Relaxed structures from a DFT study of MoO(C6H6) adsorbed on Mo(110)

They can include metastable forms and reference structures, such as a clean host or a free molecule. Learned potentials proposed many of the starting structures, and made any amorphous part.

A slab (C6H6Mo65O), relaxed in rev-vdW-DF2 with the first 32 atoms held:
78
Lattice="10.9074 0 0 -3.6358 10.2836 0 0 0 25" pbc="T T F"
Mo 0 0 6
Mo 2.727 0 6
Mo 5.454 0 6
Mo 8.181 0 6
Mo -0.909 2.571 6
Mo 1.818 2.571 6
Mo 4.545 2.571 6
Mo 7.272 2.571 6
Mo -1.818 5.142 6
Mo 0.909 5.142 6
Mo 3.636 5.142 6
Mo 6.363 5.142 6
Mo -2.727 7.713 6
Mo 0 7.713 6
Mo 2.727 7.713 6
Mo 5.454 7.713 6
Mo 0.909 1.285 8.226
Mo 3.636 1.285 8.226
Mo 6.363 1.285 8.226
Mo 9.089 1.285 8.226
Mo 0 3.856 8.226
Mo 2.727 3.856 8.226
Mo 5.454 3.856 8.226
Mo 8.181 3.856 8.226
Mo -0.909 6.427 8.226
Mo 1.818 6.427 8.226
Mo 4.545 6.427 8.226
Mo 7.272 6.427 8.226
Mo -1.818 8.998 8.226
Mo 0.909 8.998 8.226
Mo 3.636 8.998 8.226
Mo 6.363 8.998 8.226
Mo 2.741 0.004 10.447
Mo 1.834 2.609 10.43
Mo 6.346 5.134 10.43
Mo 5.433 7.692 10.443
Mo 5.45 -0.001 10.459
Mo -0.897 2.582 10.474
Mo 4.555 2.566 10.46
Mo 7.279 2.567 10.451
Mo -1.816 5.152 10.463
Mo 0.896 5.155 10.451
Mo 3.627 5.15 10.469
Mo -2.736 7.743 10.467
Mo -0.026 7.723 10.484
Mo 2.712 7.711 10.472
Mo 4.556 10.272 10.485
Mo 7.275 10.267 10.505
Mo 1.072 1.318 12.549
Mo 3.654 1.274 12.614
Mo 6.387 1.273 12.627
Mo 5.455 3.829 12.566
Mo 2.733 3.881 12.561
Mo 8.111 3.882 12.586
Mo -0.855 6.378 12.637
Mo 1.792 6.423 12.62
Mo 7.233 6.411 12.577
Mo 4.514 6.457 12.625
Mo 0.868 9.004 12.608
Mo 3.582 9.011 12.615
Mo 9.021 1.371 12.688
Mo -0.048 3.834 12.677
Mo -1.855 8.975 12.808
Mo 6.256 8.97 12.809
O -0.294 2.063 13.986
Mo 0.01 0.14 14.528
C -2.131 7.225 14.522
C 6.298 7.111 14.608
C 7.569 6.37 14.679
H -1.185 6.667 14.776
H 5.388 6.519 14.866
C -2.161 8.553 15.21
H 7.639 5.458 15.282
C 6.292 8.447 15.276
H -1.22 8.881 15.659
H 5.352 8.691 15.781
C 7.523 8.881 15.925
H 7.527 9.271 16.949

A slab (C6H6Mo65O), relaxed in rev-vdW-DF2 with the first 32 atoms held:
78
Lattice="10.9074 0 0 -3.6358 10.2836 0 0 0 25" pbc="T T F"
Mo 0 0 6
Mo 2.727 0 6
Mo 5.454 0 6
Mo 8.181 0 6
Mo -0.909 2.571 6
Mo 1.818 2.571 6
Mo 4.545 2.571 6
Mo 7.272 2.571 6
Mo -1.818 5.142 6
Mo 0.909 5.142 6
Mo 3.636 5.142 6
Mo 6.363 5.142 6
Mo -2.727 7.713 6
Mo 0 7.713 6
Mo 2.727 7.713 6
Mo 5.454 7.713 6
Mo 0.909 1.285 8.226
Mo 3.636 1.285 8.226
Mo 6.363 1.285 8.226
Mo 9.089 1.285 8.226
Mo 0 3.856 8.226
Mo 2.727 3.856 8.226
Mo 5.454 3.856 8.226
Mo 8.181 3.856 8.226
Mo -0.909 6.427 8.226
Mo 1.818 6.427 8.226
Mo 4.545 6.427 8.226
Mo 7.272 6.427 8.226
Mo -1.818 8.998 8.226
Mo 0.909 8.998 8.226
Mo 3.636 8.998 8.226
Mo 6.363 8.998 8.226
Mo 1.826 2.608 10.432
Mo 6.354 5.127 10.437
Mo 5.446 7.679 10.436
Mo 2.743 0 10.454
Mo -0.903 2.578 10.488
Mo 4.551 2.566 10.466
Mo 7.275 2.562 10.467
Mo 3.628 5.144 10.457
Mo 9.075 5.141 10.457
Mo 0.875 5.162 10.473
Mo -2.725 7.715 10.473
Mo -0.001 7.73 10.451
Mo 2.719 7.71 10.465
Mo -3.625 10.281 10.457
Mo 1.821 10.275 10.475
Mo 4.544 10.277 10.472
Mo 1.03 1.29 12.582
Mo 3.664 1.297 12.603
Mo 6.41 1.285 12.632
Mo 2.734 3.857 12.58
Mo 5.438 3.866 12.585
Mo 8.113 3.907 12.605
Mo 1.842 6.386 12.597
Mo 4.53 6.447 12.585
Mo 0.915 8.978 12.622
Mo 3.619 9.014 12.624
Mo 6.34 9.003 12.65
Mo 9.027 1.359 12.702
Mo -0.022 3.79 12.682
Mo -0.911 6.39 12.717
Mo 7.245 6.451 12.671
Mo -1.779 9.006 12.72
O -0.371 1.994 14.005
Mo -3.557 10.236 14.466
C -0.91 7.879 14.68
C 8.437 5.944 14.759
C -1.092 6.427 14.864
H 8.282 4.888 15.039
C 7.309 6.844 14.952
H 0.086 8.247 14.981
C -2.016 8.759 15.157
H 6.401 6.374 15.342
C 7.582 8.212 15.436
H -0.37 5.865 15.462
H -1.641 9.576 15.803
H 7.112 8.462 16.405

A slab (C6H6Mo65O), relaxed in rev-vdW-DF2 with the first 32 atoms held:
78
Lattice="10.9074 0 0 -3.6358 10.2836 0 0 0 25" pbc="T T F"
Mo 0 0 6
Mo 2.727 0 6
Mo 5.454 0 6
Mo 8.181 0 6
Mo -0.909 2.571 6
Mo 1.818 2.571 6
Mo 4.545 2.571 6
Mo 7.272 2.571 6
Mo -1.818 5.142 6
Mo 0.909 5.142 6
Mo 3.636 5.142 6
Mo 6.363 5.142 6
Mo -2.727 7.713 6
Mo 0 7.713 6
Mo 2.727 7.713 6
Mo 5.454 7.713 6
Mo 0.909 1.285 8.226
Mo 3.636 1.285 8.226
Mo 6.363 1.285 8.226
Mo 9.089 1.285 8.226
Mo 0 3.856 8.226
Mo 2.727 3.856 8.226
Mo 5.454 3.856 8.226
Mo 8.181 3.856 8.226
Mo -0.909 6.427 8.226
Mo 1.818 6.427 8.226
Mo 4.545 6.427 8.226
Mo 7.272 6.427 8.226
Mo -1.818 8.998 8.226
Mo 0.909 8.998 8.226
Mo 3.636 8.998 8.226
Mo 6.363 8.998 8.226
Mo -0.875 2.588 10.424
Mo 7.271 2.59 10.447
Mo 2.731 7.685 10.436
Mo 0.002 0.013 10.486
Mo 2.715 0.007 10.464
Mo 8.173 0.006 10.473
Mo 1.834 2.556 10.455
Mo 4.561 2.555 10.478
Mo -1.818 5.15 10.468
Mo 0.917 5.138 10.464
Mo 3.646 5.13 10.469
Mo 6.352 5.149 10.456
Mo 0 7.709 10.464
Mo 5.447 7.712 10.467
Mo 8.171 7.715 10.472
Mo 1.821 10.266 10.465
Mo 3.577 1.293 12.639
Mo 9.063 1.415 12.574
Mo 2.713 3.83 12.602
Mo 0.029 3.864 12.572
Mo 8.209 3.892 12.562
Mo -0.898 6.42 12.62
Mo 1.848 6.418 12.586
Mo 4.567 6.409 12.629
Mo 7.256 6.467 12.623
Mo -1.746 8.93 12.594
Mo 0.93 8.954 12.578
Mo 0.877 1.22 12.699
Mo 5.443 3.822 12.653
Mo 3.645 8.957 12.657
Mo 6.427 8.962 12.717
Mo 6.326 1.297 12.756
O 10.199 0.344 13.999
Mo 8.21 0.044 14.541
C 5.072 1.179 14.589
C 5.9 2.397 14.658
H 3.961 1.31 14.762
H 5.333 3.365 14.791
H 1.46 9.318 15.082
C 2.044 10.25 15.151
C 7.154 2.292 15.415
H 7.791 3.183 15.456
C 6.67 0.022 16.17
C 7.402 1.251 16.325
H 3.179 9.46 16.845
H 8.174 1.357 17.09

A slab (C6H6Mo65O), relaxed in rev-vdW-DF2 with the first 32 atoms held:
78
Lattice="10.9074 0 0 -3.6358 10.2836 0 0 0 25" pbc="T T F"
Mo 0 0 6
Mo 2.727 0 6
Mo 5.454 0 6
Mo 8.181 0 6
Mo -0.909 2.571 6
Mo 1.818 2.571 6
Mo 4.545 2.571 6
Mo 7.272 2.571 6
Mo -1.818 5.142 6
Mo 0.909 5.142 6
Mo 3.636 5.142 6
Mo 6.363 5.142 6
Mo -2.727 7.713 6
Mo 0 7.713 6
Mo 2.727 7.713 6
Mo 5.454 7.713 6
Mo 0.909 1.285 8.226
Mo 3.636 1.285 8.226
Mo 6.363 1.285 8.226
Mo 9.089 1.285 8.226
Mo 0 3.856 8.226
Mo 2.727 3.856 8.226
Mo 5.454 3.856 8.226
Mo 8.181 3.856 8.226
Mo -0.909 6.427 8.226
Mo 1.818 6.427 8.226
Mo 4.545 6.427 8.226
Mo 7.272 6.427 8.226
Mo -1.818 8.998 8.226
Mo 0.909 8.998 8.226
Mo 3.636 8.998 8.226
Mo 6.363 8.998 8.226
Mo 2.742 0.004 10.447
Mo 1.835 2.61 10.429
Mo 6.346 5.134 10.43
Mo 5.434 7.692 10.443
Mo 5.45 -0.001 10.459
Mo -0.896 2.582 10.474
Mo 4.556 2.566 10.46
Mo 7.28 2.567 10.452
Mo -1.815 5.152 10.463
Mo 0.896 5.155 10.451
Mo 3.628 5.15 10.469
Mo -2.736 7.743 10.468
Mo -0.025 7.723 10.484
Mo 2.713 7.712 10.472
Mo 4.557 10.272 10.485
Mo 7.276 10.267 10.505
Mo 1.072 1.319 12.549
Mo 3.655 1.275 12.613
Mo 6.388 1.274 12.627
Mo 5.456 3.829 12.566
Mo 2.734 3.881 12.561
Mo 8.112 3.883 12.585
Mo -0.853 6.38 12.637
Mo 1.793 6.424 12.62
Mo 7.233 6.411 12.577
Mo 4.516 6.457 12.624
Mo 0.871 9.005 12.608
Mo 3.585 9.011 12.615
Mo 9.022 1.371 12.688
Mo -0.047 3.835 12.677
Mo -1.852 8.977 12.808
Mo 6.259 8.97 12.812
O -0.293 2.064 13.986
Mo 0.014 0.141 14.529
C -2.115 7.234 14.525
C 6.314 7.112 14.618
C 7.587 6.375 14.68
H -1.167 6.678 14.777
H 5.408 6.517 14.877
C -2.148 8.561 15.212
H 7.663 5.461 15.28
C 6.306 8.447 15.286
H -1.206 8.894 15.656
H 5.367 8.69 15.792
C 7.537 8.887 15.929
H 7.543 9.28 16.952

A slab (C6H6Mo65O), relaxed in rev-vdW-DF2 with the first 32 atoms held:
78
Lattice="10.9074 0 0 -3.6358 10.2836 0 0 0 25" pbc="T T F"
Mo 0 0 6
Mo 2.727 0 6
Mo 5.454 0 6
Mo 8.181 0 6
Mo -0.909 2.571 6
Mo 1.818 2.571 6
Mo 4.545 2.571 6
Mo 7.272 2.571 6
Mo -1.818 5.142 6
Mo 0.909 5.142 6
Mo 3.636 5.142 6
Mo 6.363 5.142 6
Mo -2.727 7.713 6
Mo 0 7.713 6
Mo 2.727 7.713 6
Mo 5.454 7.713 6
Mo 0.909 1.285 8.226
Mo 3.636 1.285 8.226
Mo 6.363 1.285 8.226
Mo 9.089 1.285 8.226
Mo 0 3.856 8.226
Mo 2.727 3.856 8.226
Mo 5.454 3.856 8.226
Mo 8.181 3.856 8.226
Mo -0.909 6.427 8.226
Mo 1.818 6.427 8.226
Mo 4.545 6.427 8.226
Mo 7.272 6.427 8.226
Mo -1.818 8.998 8.226
Mo 0.909 8.998 8.226
Mo 3.636 8.998 8.226
Mo 6.363 8.998 8.226
Mo 4.55 2.588 10.436
Mo 7.298 2.593 10.43
Mo 5.449 7.715 10.448
Mo 8.165 7.696 10.422
Mo 5.44 -0.001 10.498
Mo 8.185 0.011 10.474
Mo 1.831 2.547 10.469
Mo -0.894 2.557 10.47
Mo -1.811 5.136 10.468
Mo 0.913 5.131 10.46
Mo 3.635 5.137 10.453
Mo 6.356 5.146 10.462
Mo -0.029 7.696 10.455
Mo 2.712 7.716 10.478
Mo -3.619 10.282 10.466
Mo -0.887 10.276 10.481
Mo 0.868 1.279 12.642
Mo 6.337 1.46 12.568
Mo 0.005 3.82 12.608
Mo 2.74 3.84 12.575
Mo 5.46 3.889 12.61
Mo 8.19 3.876 12.573
Mo -0.886 6.401 12.575
Mo 1.825 6.387 12.609
Mo 7.277 6.433 12.587
Mo 4.53 6.451 12.614
Mo 6.431 8.944 12.578
Mo 9.096 1.221 12.668
Mo 3.646 1.28 12.741
Mo 0.937 8.926 12.738
Mo 3.732 8.95 12.681
Mo -1.8 8.984 12.689
O 7.378 0.34 14.019
C 2.253 0.387 14.525
Mo 5.519 0.024 14.611
H 1.277 0.85 14.834
C -1.279 9.204 14.778
C 3.417 1.172 15.09
H 3.308 2.264 15.093
C 0.09 8.776 15.227
H 0.247 7.695 15.293
H -2.095 8.771 15.382
C 4.121 0.655 16.241
C 0.667 9.542 16.311
H 4.518 1.336 16.997
H 1.229 9.069 17.12

A slab (C6H6Mo65O), relaxed in rev-vdW-DF2 with the first 32 atoms held:
78
Lattice="10.9074 0 0 -3.6358 10.2836 0 0 0 25" pbc="T T F"
Mo 0 0 6
Mo 2.727 0 6
Mo 5.454 0 6
Mo 8.181 0 6
Mo -0.909 2.571 6
Mo 1.818 2.571 6
Mo 4.545 2.571 6
Mo 7.272 2.571 6
Mo -1.818 5.142 6
Mo 0.909 5.142 6
Mo 3.636 5.142 6
Mo 6.363 5.142 6
Mo -2.727 7.713 6
Mo 0 7.713 6
Mo 2.727 7.713 6
Mo 5.454 7.713 6
Mo 0.909 1.285 8.226
Mo 3.636 1.285 8.226
Mo 6.363 1.285 8.226
Mo 9.089 1.285 8.226
Mo 0 3.856 8.226
Mo 2.727 3.856 8.226
Mo 5.454 3.856 8.226
Mo 8.181 3.856 8.226
Mo -0.909 6.427 8.226
Mo 1.818 6.427 8.226
Mo 4.545 6.427 8.226
Mo 7.272 6.427 8.226
Mo -1.818 8.998 8.226
Mo 0.909 8.998 8.226
Mo 3.636 8.998 8.226
Mo 6.363 8.998 8.226
Mo 7.253 2.552 10.438
Mo 3.632 5.145 10.449
Mo 0.007 7.753 10.421
Mo 2.705 0.014 10.471
Mo 5.454 0.005 10.46
Mo 8.175 0.005 10.463
Mo 1.819 2.577 10.45
Mo 4.529 2.579 10.487
Mo 9.997 2.557 10.471
Mo -1.809 5.134 10.459
Mo 0.932 5.142 10.451
Mo 6.356 5.141 10.476
Mo -2.72 7.72 10.491
Mo 2.727 7.713 10.469
Mo 5.448 7.711 10.467
Mo 7.265 10.278 10.454
Mo 3.665 1.223 12.62
Mo 6.368 1.325 12.601
Mo 9.073 1.315 12.627
Mo 5.452 3.883 12.612
Mo -0.815 6.419 12.583
Mo 1.847 6.449 12.594
Mo 4.572 6.426 12.626
Mo 0.899 9.006 12.574
Mo 3.621 9.021 12.608
Mo 6.267 9.035 12.591
Mo 0.906 1.219 12.684
Mo 0.015 3.839 12.748
Mo 2.681 3.854 12.707
Mo 8.172 3.902 12.662
Mo 7.174 6.505 12.717
Mo -1.882 8.928 12.681
O -2.219 7.138 14.024
Mo -1.697 5.184 14.482
C 2.437 1.937 14.639
C -0.031 2.152 14.758
C 1.138 1.312 14.867
H 3.316 1.303 14.899
C 2.606 3.363 14.89
C 0.074 3.622 14.904
C 1.435 4.192 14.879
H 9.917 1.721 15.088
H 1.536 5.217 15.249
H 1.07 0.345 15.37
H 3.515 3.725 15.375
H -0.618 4.019 15.74
